Relaxed structures: InAs0.3125P0.6875/In0.75Al0.25P on InP(001)

Each layer is strained to the substrate's lattice, and an alloy is one quasirandom cell.

A superlattice of the two layers (Al5As9In43P39), relaxed in r2SCAN:
96
Lattice="8.3226 0 0 0 8.3226 0 0 0 35.0067" pbc="T T T"
In 8.291 0.006 0.731
In 0.004 4.152 0.818
In 4.159 4.162 0.811
In 4.192 8.319 0.753
P 6.244 0.008 2.24
As 2.077 0.008 2.27
P 2.087 4.149 2.288
P 6.238 4.152 2.279
In 6.207 2.066 3.747
In 6.244 6.255 3.708
In 2.122 2.117 3.81
In 2.079 6.202 3.77
P 4.184 2.073 5.296
As 8.306 2.073 5.299
As 4.181 6.25 5.297
As 8.303 6.249 5.302
In 4.165 0.04 6.833
In 4.212 4.12 6.799
In 8.272 4.16 6.843
In 8.322 0.002 6.876
P 2.092 0.007 8.324
P 6.233 0.006 8.327
As 2.091 4.157 8.326
P 6.231 4.156 8.335
In 2.079 2.039 9.844
In 6.243 2.081 9.799
In 6.237 6.242 9.791
In 2.085 6.287 9.837
P 4.177 2.078 11.278
P 8.307 2.072 11.287
P 4.177 6.246 11.279
P 8.307 6.252 11.289
In 4.21 0.002 12.735
In 4.164 4.162 12.737
In 8.32 4.155 12.749
In 8.271 0.008 12.77
P 2.087 4.151 14.206
P 6.236 4.152 14.212
As 2.1 0.013 14.26
P 6.219 0.014 14.279
In 6.18 2.111 15.736
In 2.103 6.18 15.723
In 6.219 6.218 15.69
In 2.146 2.148 15.767
As 8.318 2.09 17.234
As 8.314 6.234 17.233
P 4.17 2.201 17.312
As 4.171 6.125 17.303
In 4.159 0.038 18.687
Al 4.167 4.124 18.73
In 0.004 0.001 18.78
In 8.316 4.162 18.797
P 2.214 4.163 20.113
P 6.107 4.155 20.114
P 6.206 0.001 20.181
P 2.118 8.316 20.196
In 2.15 2.097 21.613
In 6.173 2.093 21.612
In 2.161 6.222 21.643
In 6.169 6.226 21.611
P 8.321 2.089 22.958
P 8.308 6.234 22.987
P 4.163 2.079 23.184
P 4.187 6.241 23.224
Al 4.178 0.019 24.447
In 8.297 0.017 24.424
Al 4.179 4.141 24.438
In 8.296 4.145 24.421
P 2.188 0 25.74
P 2.18 4.161 25.711
P 6.124 0.103 25.834
P 6.135 4.058 25.805
In 2.137 2.096 27.182
Al 6.184 2.098 27.181
In 2.142 6.226 27.181
In 6.183 6.227 27.179
P 8.219 2.08 28.449
P 0.001 6.246 28.542
P 4.267 2.181 28.624
P 4.163 6.144 28.719
In 4.182 0.023 30.019
In 8.301 0.025 29.966
Al 4.179 4.142 30.007
In 8.306 4.139 29.956
P 2.173 4.138 31.319
P 6.151 4.158 31.349
P 2.066 0.016 31.422
P 6.257 0.001 31.469
In 2.091 6.212 32.829
In 2.094 2.106 32.861
In 6.231 2.117 32.866
In 6.237 6.204 32.864
P 0 2.114 34.308
P 4.163 2.096 34.336
P 0.009 6.206 34.312
P 4.156 6.223 34.322
